Relaxed point defects in IrSbS (P213)

Each is one defect in a periodic cell, named by the atoms that it adds and removes. Nearby atoms may have rearranged, and its site needn't be the most stable one. Unless it was free, the lattice is the bulk crystal's, which may come from another functional.

One Ir vacancy (Ir15S16Sb16, charge +1), loosely relaxed in r2SCAN+rVV10:
47
Lattice="6.0529 -6.0529 -6.0529 6.0529 6.0529 -6.0529 6.0529 -6.0529 6.0529" pbc="T T T"
S 11.377 0.708 -8.377
Sb 9.795 -2.288 -8.347
S 12.827 -2.325 -6.763
Sb 8.332 0.732 -6.784
S 6.842 3.709 -6.766
Ir 12.05 -0.101 -6.156
Ir 8.987 -2.96 -5.971
Ir 15.078 -2.977 -5.984
S 9.801 -0.729 -5.359
S 15.802 -6.767 -5.288
Sb 5.344 -3.814 -5.315
Sb 11.365 -3.77 -5.303
Sb 6.786 -6.768 -3.775
Sb 12.823 -6.784 -3.784
Sb 6.797 -0.754 -3.766
Sb 12.808 -0.737 -3.758
S 8.394 -3.712 -3.715
S 14.421 -3.749 -3.745
S 8.368 2.312 -3.747
Ir 9.138 -5.961 -3.127
Ir 15.168 -5.969 -3.097
Ir 9.162 0.09 -3.116
Ir 6.135 -3.135 -2.953
Ir 6.114 2.961 -2.987
Ir 12.186 -3.111 -2.939
Sb 9.807 -8.334 -2.302
S 11.391 -5.343 -2.312
Sb 3.764 -2.302 -2.299
Sb 9.846 -2.25 -2.266
S 5.337 0.722 -2.341
S 12.801 -8.391 -0.714
Sb 8.35 -5.301 -0.748
S 6.759 -2.309 -0.717
Sb 2.302 0.733 -0.733
Sb 8.357 0.714 -0.739
Ir 12.025 -6.149 -0.068
Ir 5.964 -0.064 -0.099
Ir 2.975 -2.971 0.078
Ir 9.015 -2.935 0.083
S 9.776 -6.778 0.709
Sb 5.329 -3.788 0.72
Sb 11.387 -3.741 0.697
S 3.732 -0.742 0.698
S 8.361 -3.744 2.309
Ir 9.124 -5.981 2.953
Ir 6.124 -3.094 3.071
S 5.344 -5.269 3.689

One Ir vacancy (Ir15S16Sb16, charge +3), loosely relaxed in r2SCAN+rVV10:
47
Lattice="6.0529 -6.0529 -6.0529 6.0529 6.0529 -6.0529 6.0529 -6.0529 6.0529" pbc="T T T"
Sb 12.859 -0.804 -9.664
S 11.354 0.708 -8.387
Sb 9.787 -2.294 -8.343
Sb 8.329 0.717 -6.78
S 6.888 3.684 -6.765
S 12.805 -2.341 -6.745
Ir 12.048 -0.11 -6.171
Ir 8.955 -2.961 -5.962
Ir 15.031 -2.956 -5.992
S 9.808 -0.739 -5.363
S 15.815 -6.742 -5.256
Sb 11.347 -3.781 -5.29
Sb 12.823 -6.783 -3.784
Sb 6.813 -0.752 -3.776
Sb 12.816 -0.73 -3.753
S 8.391 -3.716 -3.716
S 14.405 -3.746 -3.743
S 8.374 2.295 -3.747
Ir 9.137 -5.961 -3.139
Ir 15.182 -5.964 -3.099
Ir 9.179 0.092 -3.109
Ir 6.147 -3.153 -2.979
Ir 6.11 2.913 -2.961
Ir 12.182 -3.11 -2.927
Sb 9.807 -8.346 -2.312
S 11.381 -5.343 -2.311
Sb 3.764 -2.299 -2.312
Sb 9.852 -2.245 -2.258
S 5.344 0.697 -2.343
Sb 8.342 -5.28 -0.75
Sb 2.373 0.729 -0.792
S 12.806 -8.381 -0.748
S 6.755 -2.302 -0.731
Sb 8.349 0.718 -0.735
Ir 12.019 -6.148 -0.078
Ir 5.957 -0.079 -0.103
Ir 2.98 -2.958 0.075
Ir 9.033 -2.912 0.091
Sb 11.305 -9.704 0.742
S 9.767 -6.758 0.685
Sb 5.337 -3.798 0.71
Sb 11.383 -3.744 0.708
S 3.747 -0.766 0.692
S 8.367 -3.737 2.302
Ir 9.142 -5.976 2.922
Ir 6.128 -3.095 3.063
S 5.358 -5.252 3.679

One Ir vacancy (Ir15S16Sb16, charge -1, atomic moments summing to 1.5 μB), relaxed in r2SCAN+rVV10:
47
Lattice="6.0529 -6.0529 -6.0529 6.0529 6.0529 -6.0529 6.0529 -6.0529 6.0529" pbc="T T T"
Sb 12.83 -0.727 -9.902
S 11.405 0.699 -8.384
Sb 9.812 -2.277 -8.338
Sb 8.272 -5.316 -6.785
S 12.817 -2.316 -6.769
Sb 8.338 0.735 -6.787
S 6.825 3.707 -6.771
Ir 12.047 -0.087 -6.145
Ir 9.01 -2.96 -5.975
Ir 9.027 3.077 -5.981
S 9.794 -0.714 -5.353
S 15.797 -6.781 -5.294
Sb 5.341 -3.875 -5.322
Sb 11.369 -3.771 -5.317
Sb 12.831 -6.786 -3.778
Sb 6.783 -0.755 -3.771
S 8.387 -3.725 -3.724
S 14.43 -3.738 -3.742
Sb 12.815 -0.727 -3.748
S 8.373 2.313 -3.738
Ir 9.138 -5.97 -3.116
Ir 15.172 -5.967 -3.097
Ir 9.147 0.082 -3.112
Ir 6.128 -3.115 -2.955
Ir 12.186 -3.113 -2.952
Ir 6.125 2.962 -2.968
Sb 9.815 -8.33 -2.296
S 11.397 -5.34 -2.318
Sb 3.769 -2.286 -2.296
Sb 9.838 -2.265 -2.27
S 5.337 0.712 -2.33
Sb 8.348 -5.311 -0.751
S 12.795 -8.388 -0.696
S 6.761 -2.308 -0.708
Sb 8.366 0.72 -0.725
Ir 12.031 -6.138 -0.074
Ir 5.977 -0.068 -0.091
Ir 9.034 -9.018 0.074
Ir 9.01 -2.948 0.082
S 9.783 -6.776 0.701
Sb 5.33 -3.78 0.728
Sb 11.391 -3.743 0.71
S 3.725 -0.713 0.683
S 8.372 -3.738 2.319
Ir 9.136 -5.97 2.957
Ir 6.127 -3.093 3.075
S 5.334 -5.286 3.689

One Ir vacancy (Ir15S16Sb16, charge +2, atomic moments summing to 0.7 μB), loosely relaxed in r2SCAN+rVV10:
47
Lattice="6.0529 -6.0529 -6.0529 6.0529 6.0529 -6.0529 6.0529 -6.0529 6.0529" pbc="T T T"
Sb 12.847 -0.758 -9.766
S 11.37 0.708 -8.379
Sb 9.795 -2.29 -8.346
S 12.815 -2.331 -6.755
Sb 8.33 0.721 -6.781
S 6.869 3.687 -6.768
Ir 12.05 -0.105 -6.162
Ir 8.968 -2.958 -5.967
Ir 15.052 -2.966 -5.985
S 9.807 -0.734 -5.36
S 15.799 -6.756 -5.268
Sb 11.355 -3.777 -5.296
Sb 12.825 -6.782 -3.782
Sb 6.804 -0.752 -3.773
Sb 12.814 -0.733 -3.755
S 8.391 -3.716 -3.716
S 14.412 -3.744 -3.742
S 8.373 2.304 -3.747
Ir 9.14 -5.96 -3.133
Ir 15.181 -5.963 -3.098
Ir 9.17 0.09 -3.112
Ir 6.143 -3.143 -2.966
Ir 6.116 2.936 -2.975
Ir 12.184 -3.109 -2.932
Sb 9.805 -8.338 -2.303
S 11.387 -5.342 -2.312
Sb 3.767 -2.298 -2.306
Sb 9.847 -2.249 -2.262
S 5.341 0.709 -2.34
Sb 8.345 -5.29 -0.751
Sb 2.332 0.727 -0.762
S 12.801 -8.386 -0.728
S 6.757 -2.305 -0.724
Sb 8.35 0.718 -0.737
Ir 12.021 -6.148 -0.075
Ir 5.96 -0.072 -0.1
Ir 2.979 -2.965 0.077
Ir 9.023 -2.922 0.088
Sb 11.348 -9.796 0.737
S 9.771 -6.769 0.695
Sb 5.336 -3.794 0.715
Sb 11.384 -3.743 0.706
S 3.741 -0.754 0.697
S 8.363 -3.738 2.308
Ir 9.135 -5.976 2.936
Ir 6.124 -3.093 3.069
S 5.351 -5.259 3.682

One Ir vacancy (Ir15S16Sb16, charge +4, atomic moments summing to 0.8 μB), loosely relaxed in r2SCAN+rVV10:
47
Lattice="6.0529 -6.0529 -6.0529 6.0529 6.0529 -6.0529 6.0529 -6.0529 6.0529" pbc="T T T"
Sb 12.866 -0.809 -9.62
S 11.346 0.716 -8.385
Sb 9.793 -2.299 -8.338
Sb 8.329 0.719 -6.778
S 6.889 3.677 -6.782
S 12.807 -2.346 -6.748
Ir 12.049 -0.109 -6.189
Ir 8.957 -2.954 -5.958
Ir 15.029 -2.955 -5.989
S 9.808 -0.74 -5.367
S 15.787 -6.76 -5.258
Sb 11.347 -3.781 -5.293
Sb 12.816 -6.779 -3.798
Sb 12.83 -0.754 -3.785
Sb 6.811 -0.748 -3.775
S 14.41 -3.755 -3.737
S 8.388 -3.716 -3.713
S 8.372 2.296 -3.748
Ir 9.137 -5.959 -3.137
Ir 15.189 -5.97 -3.104
Ir 9.183 0.09 -3.113
Ir 6.15 -3.148 -2.964
Ir 6.112 2.909 -2.955
Ir 12.19 -3.118 -2.929
Sb 9.802 -8.343 -2.303
S 11.376 -5.352 -2.313
Sb 3.762 -2.299 -2.301
Sb 9.852 -2.259 -2.261
S 5.344 0.694 -2.338
Sb 2.39 0.736 -0.789
S 12.822 -8.366 -0.737
Sb 8.349 -5.275 -0.748
S 6.757 -2.298 -0.733
Sb 8.347 0.72 -0.733
Ir 12.015 -6.147 -0.078
Ir 5.95 -0.079 -0.108
Ir 2.977 -2.952 0.084
Ir 9.029 -2.903 0.094
S 9.765 -6.755 0.689
Sb 5.347 -3.795 0.701
Sb 11.386 -3.74 0.709
S 3.744 -0.765 0.698
Sb 11.3 -9.654 0.763
S 8.371 -3.745 2.312
Ir 9.14 -5.981 2.925
Ir 6.136 -3.11 3.106
S 5.319 -5.252 3.572

One Ir vacancy (Ir15S16Sb16, charge -2, atomic moments summing to 0.7 μB), loosely relaxed in r2SCAN+rVV10:
47
Lattice="6.0529 -6.0529 -6.0529 6.0529 6.0529 -6.0529 6.0529 -6.0529 6.0529" pbc="T T T"
Sb 12.82 -0.745 -9.952
Ir 12.19 -3.094 -8.993
S 11.426 0.677 -8.378
Sb 9.83 -2.276 -8.328
Sb 8.226 -5.295 -6.79
S 12.818 -2.311 -6.769
Sb 8.345 0.746 -6.787
S 6.825 3.722 -6.779
Ir 12.052 -0.082 -6.126
Ir 9.02 -2.954 -5.973
Sb 5.358 -3.897 -5.353
S 15.784 -6.774 -5.301
Sb 11.372 -3.771 -5.322
S 9.793 -0.7 -5.35
Sb 5.347 2.324 -5.328
Sb 12.834 -6.782 -3.776
Sb 6.773 -0.762 -3.773
S 8.387 -3.744 -3.723
S 14.436 -3.739 -3.736
Sb 12.816 -0.721 -3.742
S 8.371 2.313 -3.729
Ir 9.14 -5.981 -3.093
Ir 15.177 -5.973 -3.093
Ir 9.132 0.078 -3.118
Ir 6.123 -3.123 -2.974
Ir 12.189 -3.105 -2.954
Sb 9.816 -8.329 -2.29
S 11.408 -5.331 -2.321
Sb 3.773 -2.287 -2.29
Sb 9.833 -2.268 -2.275
S 5.327 0.695 -2.325
S 12.799 -8.375 -0.699
Sb 8.349 -5.318 -0.746
S 6.757 -2.311 -0.717
Sb 8.357 0.717 -0.73
Ir 12.039 -6.124 -0.075
Ir 5.971 -0.075 -0.088
Ir 9.039 -9.026 0.079
Ir 2.969 -2.966 0.078
Ir 9.012 -2.951 0.083
S 9.791 -6.782 0.7
Sb 5.328 -3.775 0.727
S 3.708 -0.695 0.685
S 8.383 -3.737 2.327
Ir 9.139 -5.972 2.96
Ir 6.129 -3.09 3.07
S 5.313 -5.293 3.673

One Sb vacancy (Ir16S16Sb15, charge +1), loosely relaxed in r2SCAN+rVV10:
47
Lattice="6.0529 -6.0529 -6.0529 6.0529 6.0529 -6.0529 6.0529 -6.0529 6.0529" pbc="T T T"
Sb 9.825 -2.268 -8.335
Sb 8.333 -5.295 -6.778
S 6.764 -2.335 -6.761
S 12.813 -2.32 -6.771
Sb 8.324 0.722 -6.797
Ir 12.028 -0.098 -6.157
Ir 15.054 -2.958 -5.955
Ir 9.013 -2.942 -5.952
Ir 8.985 3.08 -5.952
Sb 5.33 -3.789 -5.302
Sb 11.365 -3.796 -5.325
S 9.79 -0.723 -5.347
Sb 5.304 2.257 -5.301
Sb 6.809 -6.776 -3.78
Sb 12.824 -6.808 -3.793
S 14.391 -3.708 -3.757
Sb 6.787 -0.751 -3.792
Sb 12.849 -0.755 -3.791
S 8.341 2.3 -3.705
S 8.522 -3.603 -3.59
Ir 9.116 0.186 -3.17
Ir 9.168 -5.956 -3.093
Ir 15.171 -5.955 -3.129
Ir 12.263 -3.152 -2.988
Ir 6.142 2.937 -2.954
Ir 6.146 -3.11 -2.944
Sb 9.847 -8.324 -2.267
S 5.339 -5.333 -2.344
S 11.399 -5.341 -2.325
Sb 3.764 -2.28 -2.269
S 5.331 0.709 -2.327
S 11.374 0.665 -2.339
Sb 8.325 0.754 -0.765
Sb 8.325 -5.32 -0.744
S 6.757 -2.32 -0.724
S 12.753 -2.332 -0.731
Ir 12.021 -6.157 -0.09
Ir 5.962 -0.092 -0.106
Ir 12.026 -0.093 -0.097
Ir 8.96 -2.992 0.178
S 9.773 -0.732 0.635
S 9.781 -6.776 0.705
Sb 5.312 -3.792 0.713
S 3.715 -0.719 0.711
S 8.407 -3.765 2.291
Ir 9.145 -5.961 2.938
Ir 6.146 -3.131 3.07

One Sb vacancy (Ir16S16Sb15, charge +3), loosely relaxed in r2SCAN+rVV10:
47
Lattice="6.0529 -6.0529 -6.0529 6.0529 6.0529 -6.0529 6.0529 -6.0529 6.0529" pbc="T T T"
Sb 12.832 -0.745 -9.835
Sb 9.823 -2.266 -8.306
S 12.812 -2.318 -6.763
Sb 8.318 0.733 -6.798
Ir 12.027 -0.108 -6.153
Ir 15.044 -2.94 -5.954
Ir 8.993 3.087 -5.939
Ir 8.988 -2.963 -5.85
S 9.804 -0.715 -5.357
Sb 11.392 -3.806 -5.306
Sb 5.299 2.26 -5.285
Sb 12.844 -6.815 -3.805
S 8.289 -3.808 -3.812
S 14.413 -3.72 -3.763
Sb 12.859 -0.765 -3.785
Sb 6.801 -0.716 -3.797
S 8.342 2.327 -3.704
Ir 9.13 0.224 -3.177
Ir 15.18 -5.945 -3.123
Ir 9.165 -5.835 -3.096
Ir 12.308 -3.17 -2.967
Ir 6.238 -3.134 -2.973
Ir 6.143 2.938 -2.939
Sb 9.845 -8.298 -2.274
S 11.412 -5.353 -2.311
S 5.342 -5.336 -2.331
Sb 3.791 -2.281 -2.265
S 5.334 0.714 -2.329
S 11.384 0.673 -2.344
Sb 2.277 0.724 -0.753
Sb 8.328 0.767 -0.77
S 12.809 -8.375 -0.706
Sb 8.319 -5.301 -0.703
S 6.757 -2.312 -0.722
S 12.756 -2.339 -0.725
Ir 12.011 -6.155 -0.091
Ir 5.968 -0.093 -0.12
Ir 12.022 -0.098 -0.102
Ir 8.952 -2.974 0.229
S 9.772 -0.726 0.635
Sb 11.351 -9.842 0.714
S 9.784 -6.771 0.707
Sb 5.312 -3.797 0.721
S 3.733 -0.71 0.703
S 8.403 -3.776 2.319
Ir 9.161 -5.96 2.935
Ir 6.155 -3.125 3.073

One Sb vacancy (Ir16S16Sb15, charge -1), loosely relaxed in r2SCAN+rVV10:
47
Lattice="6.0529 -6.0529 -6.0529 6.0529 6.0529 -6.0529 6.0529 -6.0529 6.0529" pbc="T T T"
Sb 9.817 -2.28 -8.341
Sb 8.335 -5.297 -6.794
S 6.754 -2.332 -6.752
S 12.806 -2.327 -6.767
Sb 8.341 0.729 -6.795
Ir 12.043 -0.087 -6.147
Ir 8.998 -2.952 -5.971
Ir 15.054 -2.966 -5.971
Ir 9.001 3.095 -5.968
Sb 5.318 -3.787 -5.304
Sb 11.348 -3.779 -5.297
S 9.791 -0.718 -5.33
Sb 6.805 -6.792 -3.779
Sb 12.823 -6.795 -3.766
Sb 6.812 -0.761 -3.778
Sb 12.822 -0.764 -3.773
S 8.451 -3.655 -3.654
S 14.388 -3.726 -3.736
S 8.355 2.283 -3.725
Ir 9.152 -5.979 -3.108
Ir 15.194 -5.966 -3.12
Ir 9.152 0.123 -3.133
Ir 6.125 -3.114 -2.956
Ir 12.204 -3.128 -2.954
Ir 6.132 2.94 -2.97
Sb 9.823 -8.333 -2.279
S 5.349 -5.343 -2.337
S 11.381 -5.317 -2.317
Sb 3.763 -2.28 -2.284
S 5.34 0.7 -2.334
S 11.38 0.678 -2.326
Sb 8.342 -5.289 -0.762
Sb 8.343 0.721 -0.759
S 6.783 -2.314 -0.717
S 12.789 -2.317 -0.724
Ir 12.033 -6.149 -0.079
Ir 5.973 -0.082 -0.083
Ir 12.037 -0.086 -0.085
Ir 8.995 -2.953 0.108
S 9.775 -6.771 0.695
Sb 5.322 -3.777 0.724
Sb 11.357 -3.78 0.711
S 3.723 -0.714 0.703
S 9.789 -0.727 0.674
S 8.393 -3.739 2.283
Ir 9.136 -5.969 2.937
Ir 6.126 -3.12 3.092

One Sb vacancy (Ir16S16Sb15, charge -3, atomic moments summing to 1.7 μB), loosely relaxed in r2SCAN+rVV10:
47
Lattice="6.0529 -6.0529 -6.0529 6.0529 6.0529 -6.0529 6.0529 -6.0529 6.0529" pbc="T T T"
Sb 9.805 -2.303 -8.336
Sb 8.327 -5.295 -6.796
S 12.804 -2.331 -6.762
Sb 8.354 0.73 -6.794
S 6.752 -2.331 -6.75
Ir 12.05 -0.085 -6.142
Ir 9.006 -2.951 -5.972
Ir 15.072 -2.97 -5.984
Sb 5.32 -3.793 -5.305
Sb 11.351 -3.77 -5.269
S 9.789 -0.726 -5.304
Sb 6.805 -6.788 -3.784
Sb 12.826 -6.79 -3.757
Sb 6.838 -0.769 -3.767
Sb 12.811 -0.781 -3.76
S 8.352 2.328 -3.754
S 14.442 -3.766 -3.75
S 8.445 -3.657 -3.655
Ir 9.151 -5.97 -3.11
Ir 15.215 -5.991 -3.114
Ir 9.161 0.111 -3.136
Ir 6.122 -3.112 -2.959
Ir 6.121 2.958 -2.978
Ir 12.212 -3.13 -2.946
Sb 9.797 -8.325 -2.294
S 5.351 -5.348 -2.333
S 11.381 -5.289 -2.312
Sb 3.764 -2.289 -2.309
S 5.352 0.702 -2.341
S 11.359 0.675 -2.333
Sb 8.35 -5.264 -0.764
Sb 8.353 0.71 -0.778
S 6.799 -2.313 -0.713
S 12.784 -2.323 -0.744
Ir 12.039 -6.145 -0.073
Ir 5.979 -0.074 -0.079
Ir 12.028 -0.093 -0.092
Ir 2.952 -2.942 0.064
Ir 8.987 -2.944 0.108
S 9.772 -6.77 0.691
Sb 5.321 -3.772 0.729
Sb 11.337 -3.769 0.701
S 9.78 -0.75 0.673
S 3.72 -0.709 0.695
S 8.353 -3.748 2.332
Ir 9.128 -5.975 2.95
Ir 6.102 -3.114 3.109

One Sb vacancy (Ir16S16Sb15, charge -5), loosely relaxed in r2SCAN+rVV10:
47
Lattice="6.0529 -6.0529 -6.0529 6.0529 6.0529 -6.0529 6.0529 -6.0529 6.0529" pbc="T T T"
Ir 9.174 0.051 -9.175
S 11.401 0.7 -8.379
Sb 9.795 -2.311 -8.331
Sb 8.325 -5.291 -6.794
S 12.802 -2.327 -6.763
Sb 8.36 0.734 -6.8
S 6.75 -2.327 -6.749
Ir 12.057 -0.079 -6.133
Ir 9.014 -2.946 -5.97
Sb 5.318 -3.802 -5.304
S 9.788 -0.73 -5.275
Sb 11.36 -3.764 -5.247
Sb 6.801 -6.791 -3.788
Sb 12.83 -6.798 -3.756
S 14.484 -3.794 -3.781
Sb 6.857 -0.77 -3.764
Sb 12.798 -0.803 -3.751
S 8.333 2.372 -3.774
S 8.442 -3.662 -3.656
Ir 9.151 0.175 -3.177
Ir 9.142 -5.963 -3.106
Ir 6.123 -3.113 -2.965
Ir 6.105 2.963 -2.983
Ir 12.143 -9.175 -2.927
Ir 12.288 -3.16 -2.948
Sb 9.79 -8.312 -2.306
S 11.385 -5.264 -2.315
Sb 3.771 -2.304 -2.317
S 5.354 0.701 -2.346
S 11.329 0.665 -2.337
Sb 8.356 -5.237 -0.755
S 12.777 -2.323 -0.779
Sb 8.363 0.702 -0.803
S 6.832 -2.312 -0.704
Ir 12.04 -6.137 -0.073
Ir 5.988 -0.065 -0.08
Ir 12.03 -0.098 -0.094
Ir 9.036 -9.027 0.051
Ir 2.945 -2.924 0.057
Ir 8.948 -2.946 0.195
S 9.769 -6.776 0.69
Sb 5.315 -3.763 0.734
Sb 11.313 -3.757 0.683
S 9.778 -0.785 0.654
S 3.722 -0.706 0.693
S 8.324 -3.775 2.379
Ir 9.115 -5.993 2.969

One Sb vacancy (Ir16S16Sb15, charge +2, atomic moments summing to 0.8 μB), loosely relaxed in r2SCAN+rVV10:
47
Lattice="6.0529 -6.0529 -6.0529 6.0529 6.0529 -6.0529 6.0529 -6.0529 6.0529" pbc="T T T"
Sb 9.831 -2.264 -8.322
S 12.815 -2.318 -6.764
Sb 8.319 0.728 -6.797
Ir 12.026 -0.104 -6.152
Ir 15.05 -2.949 -5.952
Ir 9.006 -2.957 -5.91
Ir 8.995 3.083 -5.949
Sb 11.387 -3.802 -5.313
S 9.796 -0.713 -5.344
Sb 5.301 2.259 -5.288
Sb 6.792 -6.786 -3.776
Sb 12.834 -6.811 -3.796
S 8.343 -3.757 -3.765
S 14.405 -3.718 -3.761
Sb 12.858 -0.762 -3.786
Sb 6.795 -0.727 -3.795
S 8.343 2.319 -3.707
Ir 9.127 0.213 -3.175
Ir 9.159 -5.902 -3.091
Ir 15.176 -5.946 -3.127
Ir 12.295 -3.164 -2.97
Ir 6.187 -3.119 -2.965
Ir 6.145 2.939 -2.944
Sb 9.844 -8.312 -2.267
S 5.339 -5.332 -2.336
S 11.409 -5.342 -2.319
Sb 3.78 -2.274 -2.269
S 5.338 0.713 -2.324
S 11.383 0.667 -2.338
Sb 8.327 0.763 -0.77
S 12.813 -8.38 -0.709
Sb 8.321 -5.308 -0.716
S 6.768 -2.318 -0.718
S 12.751 -2.331 -0.725
Sb 2.279 0.738 -0.741
Ir 12.016 -6.153 -0.091
Ir 5.967 -0.095 -0.11
Ir 12.024 -0.094 -0.096
Ir 8.954 -2.98 0.216
S 9.774 -0.727 0.632
Sb 11.367 -9.84 0.73
S 9.783 -6.771 0.707
Sb 5.316 -3.794 0.717
S 3.724 -0.716 0.708
S 8.403 -3.773 2.312
Ir 9.158 -5.955 2.936
Ir 6.149 -3.127 3.075

One Sb vacancy (Ir16S16Sb15, charge -2, atomic moments summing to 0.8 μB), loosely relaxed in r2SCAN+rVV10:
47
Lattice="6.0529 -6.0529 -6.0529 6.0529 6.0529 -6.0529 6.0529 -6.0529 6.0529" pbc="T T T"
Sb 9.81 -2.299 -8.339
Sb 8.327 -5.297 -6.793
S 6.754 -2.33 -6.752
S 12.807 -2.323 -6.762
Sb 8.35 0.734 -6.792
Ir 12.048 -0.081 -6.142
Ir 9.003 -2.952 -5.97
Ir 15.065 -2.966 -5.974
Sb 5.322 -3.791 -5.306
Sb 11.352 -3.774 -5.289
S 9.791 -0.723 -5.323
Sb 6.801 -6.791 -3.785
Sb 12.827 -6.797 -3.765
Sb 6.826 -0.769 -3.772
Sb 12.819 -0.773 -3.767
S 14.424 -3.752 -3.742
S 8.358 2.321 -3.743
S 8.452 -3.652 -3.647
Ir 9.149 -5.97 -3.107
Ir 15.201 -5.987 -3.112
Ir 9.156 0.115 -3.143
Ir 6.125 -3.115 -2.957
Ir 12.211 -3.133 -2.956
Ir 6.129 2.947 -2.968
Sb 9.804 -8.325 -2.286
S 5.35 -5.348 -2.335
S 11.386 -5.312 -2.319
Sb 3.767 -2.285 -2.301
S 5.347 0.697 -2.338
S 11.367 0.683 -2.337
Sb 8.349 -5.277 -0.759
Sb 8.346 0.724 -0.775
S 6.79 -2.313 -0.714
S 12.784 -2.323 -0.735
Ir 12.041 -6.144 -0.076
Ir 5.978 -0.076 -0.08
Ir 12.026 -0.094 -0.095
Ir 8.988 -2.956 0.119
Ir 2.951 -2.942 0.069
S 9.777 -6.769 0.696
Sb 5.319 -3.771 0.726
Sb 11.347 -3.776 0.715
S 3.721 -0.708 0.699
S 9.776 -0.744 0.665
S 8.363 -3.746 2.323
Ir 9.13 -5.973 2.947
Ir 6.107 -3.112 3.103

One Sb vacancy (Ir16S16Sb15, charge -4, atomic moments summing to 0.8 μB), loosely relaxed in r2SCAN+rVV10:
47
Lattice="6.0529 -6.0529 -6.0529 6.0529 6.0529 -6.0529 6.0529 -6.0529 6.0529" pbc="T T T"
S 11.398 0.702 -8.375
Sb 9.801 -2.304 -8.337
Sb 8.326 -5.29 -6.8
S 6.751 -2.331 -6.75
S 12.803 -2.332 -6.757
Sb 8.361 0.731 -6.79
Ir 12.05 -0.09 -6.132
Ir 15.078 -2.974 -5.996
Ir 9.008 -2.945 -5.975
Sb 5.318 -3.8 -5.305
Sb 11.35 -3.771 -5.257
S 9.79 -0.733 -5.275
Sb 6.799 -6.785 -3.783
Sb 12.824 -6.791 -3.756
S 14.455 -3.775 -3.768
Sb 6.862 -0.771 -3.764
Sb 12.805 -0.795 -3.75
S 8.342 2.366 -3.768
S 8.449 -3.649 -3.652
Ir 9.158 0.168 -3.172
Ir 9.143 -5.963 -3.105
Ir 15.213 -5.993 -3.116
Ir 6.123 -3.111 -2.965
Ir 6.114 2.967 -2.977
Ir 12.224 -3.148 -2.931
Sb 9.795 -8.32 -2.302
S 11.376 -5.288 -2.307
Sb 3.767 -2.297 -2.317
S 5.357 0.702 -2.347
S 11.338 0.666 -2.341
Sb 8.348 -5.261 -0.757
Sb 8.359 0.701 -0.802
S 6.81 -2.318 -0.702
S 12.785 -2.322 -0.748
Ir 12.042 -6.149 -0.073
Ir 5.983 -0.071 -0.078
Ir 12.032 -0.099 -0.094
Ir 2.95 -2.923 0.058
Ir 8.992 -2.95 0.13
S 9.773 -6.776 0.69
Sb 5.311 -3.775 0.734
Sb 11.342 -3.772 0.697
S 9.785 -0.763 0.669
S 3.717 -0.704 0.695
S 8.344 -3.758 2.339
Ir 9.122 -5.983 2.951
Ir 6.1 -3.119 3.11

One S vacancy (Ir16S15Sb16, charge -2), loosely relaxed in r2SCAN+rVV10:
47
Lattice="6.0529 -6.0529 -6.0529 6.0529 6.0529 -6.0529 6.0529 -6.0529 6.0529" pbc="T T T"
Ir 12.192 -3.081 -9.01
Sb 9.834 -2.279 -8.357
Sb 8.348 -5.275 -6.763
S 6.766 -2.31 -6.755
Sb 8.341 0.755 -6.799
S 12.816 -2.328 -6.743
Ir 12.048 -0.087 -6.136
Ir 9.02 -2.897 -6.006
S 9.789 -0.695 -5.353
Sb 5.355 -3.777 -5.279
Sb 11.329 -3.79 -5.281
Sb 6.832 -6.751 -3.768
Sb 12.855 -6.81 -3.774
Sb 6.818 -0.787 -3.779
Sb 12.822 -0.761 -3.753
S 14.452 -3.736 -3.73
S 8.363 2.34 -3.741
Ir 9.213 -6.034 -3.111
Ir 15.211 -5.973 -3.11
Ir 9.155 0.093 -3.116
Ir 6.09 -3.105 -2.894
Ir 12.176 -3.121 -2.942
Sb 9.586 -2.475 -2.517
Sb 9.831 -8.36 -2.262
S 11.406 -5.353 -2.325
S 5.346 -5.329 -2.305
Sb 3.752 -2.264 -2.277
S 5.363 0.711 -2.332
S 11.378 0.692 -2.309
Sb 8.344 -5.277 -0.801
Sb 8.359 0.72 -0.754
S 6.751 -2.32 -0.693
S 12.799 -2.309 -0.721
Ir 12.037 -6.136 -0.078
Ir 5.987 -0.085 -0.084
Ir 12.05 -0.071 -0.08
Ir 9.027 -9.024 0.084
Ir 2.952 -2.944 0.081
Ir 9.024 -2.94 0.085
S 9.779 -6.754 0.702
Sb 5.315 -3.785 0.749
Sb 11.367 -3.764 0.729
S 3.745 -0.707 0.707
S 9.802 -0.735 0.689
S 8.386 -3.744 2.33
Ir 9.132 -5.972 2.962
Ir 6.123 -3.124 3.109

One S vacancy (Ir16S15Sb16, charge -1, atomic moments summing to 0.8 μB), loosely relaxed in r2SCAN+rVV10:
47
Lattice="6.0529 -6.0529 -6.0529 6.0529 6.0529 -6.0529 6.0529 -6.0529 6.0529" pbc="T T T"
Ir 9.158 0.079 -9.159
Ir 12.181 -3.088 -9.007
Sb 9.828 -2.279 -8.352
Sb 8.348 -5.276 -6.766
Sb 8.339 0.756 -6.797
S 6.767 -2.306 -6.749
S 12.821 -2.32 -6.749
Ir 12.05 -0.081 -6.133
Ir 9.03 -2.892 -5.986
S 9.799 -0.691 -5.365
S 9.799 -6.758 -5.344
Sb 5.355 -3.779 -5.276
Sb 11.35 -3.781 -5.297
Sb 6.834 -6.756 -3.766
Sb 12.854 -6.811 -3.772
Sb 6.804 -0.765 -3.771
Sb 12.831 -0.763 -3.754
S 14.444 -3.735 -3.727
S 8.358 2.339 -3.745
Ir 9.219 -6.027 -3.103
Ir 9.145 0.086 -3.125
Ir 12.165 -3.13 -2.953
Ir 6.106 -3.092 -2.885
Sb 9.576 -2.475 -2.534
Sb 9.832 -8.366 -2.267
S 11.412 -5.36 -2.321
S 5.348 -5.332 -2.305
Sb 3.747 -2.267 -2.28
S 5.361 0.719 -2.323
S 11.38 0.683 -2.312
Sb 8.348 -5.298 -0.791
Sb 8.357 0.724 -0.757
S 6.74 -2.312 -0.685
S 12.795 -2.311 -0.72
Ir 12.04 -6.135 -0.079
Ir 5.988 -0.08 -0.078
Ir 12.046 -0.078 -0.077
Ir 9.028 -9.023 0.086
Ir 9 -2.959 0.067
Ir 2.957 -2.944 0.08
S 9.786 -6.762 0.699
Sb 11.359 -3.765 0.724
S 9.796 -0.736 0.681
Sb 5.315 -3.783 0.758
S 8.388 -3.738 2.327
Ir 9.15 -5.965 2.954
Ir 6.131 -3.124 3.116
